Relaxed structures: Cmcm Sr3Sn2O7(100) on C2/m Ga2O3(100)

1 cell of Sr3Sn2O7(100) on 2 of Ga2O3(100), with [001] along [001]; the film is strained by +5.0% and +1.7% in the plane and −2.2% along its normal. The learned potential PET-MAD placed the film on the substrate, for up to three pairs of terminations. DFT then relaxed up to 6 Å on each side of the interface, with the rest of the substrate held and the rest of the film rigid, and the same atoms of each slab alone.

The interface (32 Ga, 76 O, 8 Sn and 12 Sr atoms), relaxed in r2SCAN+rVV10:
128
Lattice="0 5.807 0 -6.0793 0 0 0 0 56" pbc="T T F"
O -4.562 1.219 7.018
O -1.522 1.219 7.018
O -4.56 4.522 7.036
O -1.52 4.522 7.036
Ga -3.042 5.777 7.295
Ga -0.002 5.777 7.295
Ga -4.56 2.866 7.895
Ga -1.52 2.866 7.895
O -3.04 2.854 8.957
O 0 2.854 8.957
O -3.04 5.8 9.185
O 0 5.8 9.185
Ga -4.559 5.769 10.2
Ga -1.52 5.769 10.2
Ga -3.042 2.958 10.906
Ga -0.002 2.958 10.906
O -4.561 4.153 11.041
O -1.522 4.153 11.041
O -4.561 1.573 11.111
O -1.521 1.573 11.111
O -3.04 2.749 12.93
O 0 2.749 12.93
O -3.04 0.141 13.018
O 0 0.141 13.018
Ga -4.559 1.353 13.098
Ga -1.52 1.353 13.098
Ga -3.04 4.341 13.905
Ga 0 4.341 13.905
O -4.559 4.299 14.944
O -1.52 4.299 14.944
O -4.559 1.485 15.028
O -1.52 1.485 15.028
Ga -3.04 1.442 16.066
Ga 0 1.442 16.066
Ga -4.559 4.431 16.874
Ga -1.52 4.431 16.874
O -3.04 3.035 17.042
O 0 3.035 17.042
O -3.04 5.643 16.954
O 0 5.643 16.954
O -4.559 4.206 18.871
O -1.52 4.206 18.871
O -4.559 1.599 18.959
O -1.52 1.599 18.959
Ga -3.04 2.811 19.039
Ga 0 2.811 19.039
Ga -4.559 5.799 19.846
Ga -1.52 5.799 19.846
O -3.04 5.756 20.885
O 0 5.756 20.885
O -3.04 2.943 20.969
O 0 2.943 20.969
Ga -4.559 2.9 22.008
Ga -1.52 2.9 22.008
Ga -3.04 0.081 22.816
Ga 0 0.081 22.816
O -4.559 1.293 22.896
O -1.52 1.293 22.896
O -4.559 4.492 22.984
O -1.52 4.492 22.984
O -3.028 5.667 24.81
O -0.013 5.661 24.802
O -3.024 3.07 24.89
O -0.018 3.082 24.878
Ga -4.556 4.26 24.977
Ga -1.526 4.287 24.994
Ga -0.066 1.464 25.724
Ga -2.973 1.461 25.768
O -4.574 1.436 26.656
O -1.501 1.429 26.86
O -4.56 4.369 26.909
O -1.535 4.402 26.953
Ga -6.069 4.397 27.946
Ga -3.068 4.375 27.998
Ga -4.585 1.539 28.471
O -3.064 2.717 28.836
O -6.003 0.189 28.925
O -3.118 0.207 28.875
O -6.065 2.792 28.93
Ga -1.517 1.407 28.993
O -1.576 1.357 30.955
O -3.751 4.251 31.143
Sr -1.269 3.94 31.205
Sr -4.05 0.896 31.334
O -5.55 2.442 32.753
O -5.916 5.361 32.763
Sn -1.123 1.169 33.012
Sn -4.184 4.023 33.025
O -2.477 2.753 33.317
O -2.774 5.707 33.344
O -0.656 1.146 35.006
Sr -4.162 1.233 35.038
O -4.605 4.037 34.989
Sr -1.118 4.167 34.988
O -2.629 2.649 36.683
O -2.629 5.552 36.677
Sn -1.099 1.198 36.98
Sn -4.159 4.096 36.98
O -5.667 2.647 37.233
O -5.669 5.55 37.222
Sr -4.027 1.189 38.713
Sr -1.23 4.101 38.712
O -1.476 1.188 38.965
O -3.781 4.11 38.965
O -4.519 1.193 41.059
O -0.74 4.105 41.059
Sr -0.984 1.19 41.312
Sr -4.273 4.105 41.311
O -2.632 2.651 42.793
O -2.627 5.555 42.801
Sn -4.137 1.199 43.044
Sn -1.121 4.097 43.044
O -5.672 2.646 43.344
O -5.665 5.549 43.346
O -3.689 1.216 45.026
Sr -1.1 1.194 45.013
Sr -4.156 4.099 45.011
O -1.567 4.079 45.026
O -5.667 2.648 46.704
O -5.669 5.551 46.676
Sn -4.127 1.197 47.01
Sn -1.13 4.096 47.011
O -2.631 5.548 47.243
O -2.629 2.646 47.283
Sr -0.92 1.173 48.691
Sr -4.334 4.121 48.689
O -4.556 1.156 48.964
O -0.702 4.134 48.965

The strained slab of Cmcm Sr3Sn2O7(100) alone (28 O, 8 Sn and 12 Sr atoms), relaxed in r2SCAN+rVV10:
48
Lattice="0 5.807 0 -6.0793 0 0 0 0 32" pbc="T T F"
O -1.524 1.313 7.048
O -3.761 4.218 7.045
Sr -3.973 1.016 7.284
Sr -1.308 3.918 7.289
O -5.479 2.436 8.758
O -5.886 5.337 8.768
Sn -1.102 1.167 9.004
Sn -4.181 4.069 9.002
O -2.471 2.806 9.314
O -2.814 5.71 9.315
O -0.668 1.148 10.987
Sr -4.165 1.271 11.004
O -4.613 4.032 10.986
Sr -1.116 4.172 11.007
O -2.642 2.659 12.674
O -2.643 5.561 12.668
Sn -1.113 1.207 12.97
Sn -4.173 4.106 12.971
O -5.681 2.656 13.224
O -5.683 5.559 13.213
Sr -4.041 1.198 14.703
Sr -1.244 4.111 14.703
O -1.489 1.197 14.956
O -3.795 4.12 14.956
O -4.532 1.202 17.05
O -0.754 4.115 17.05
Sr -0.998 1.2 17.302
Sr -4.286 4.114 17.302
O -2.645 2.66 18.783
O -2.64 5.564 18.792
Sn -4.151 1.208 19.035
Sn -1.134 4.106 19.035
O -5.685 2.655 19.335
O -5.679 5.558 19.337
O -3.702 1.225 21.016
Sr -1.114 1.204 21.003
Sr -4.169 4.109 21.002
O -1.581 4.088 21.017
O -5.681 2.657 22.694
O -5.683 5.56 22.667
Sn -4.141 1.206 23
Sn -1.144 4.105 23.002
O -2.645 5.557 23.234
O -2.643 2.655 23.274
Sr -0.934 1.182 24.681
Sr -4.348 4.13 24.679
O -4.569 1.166 24.955
O -0.716 4.143 24.955
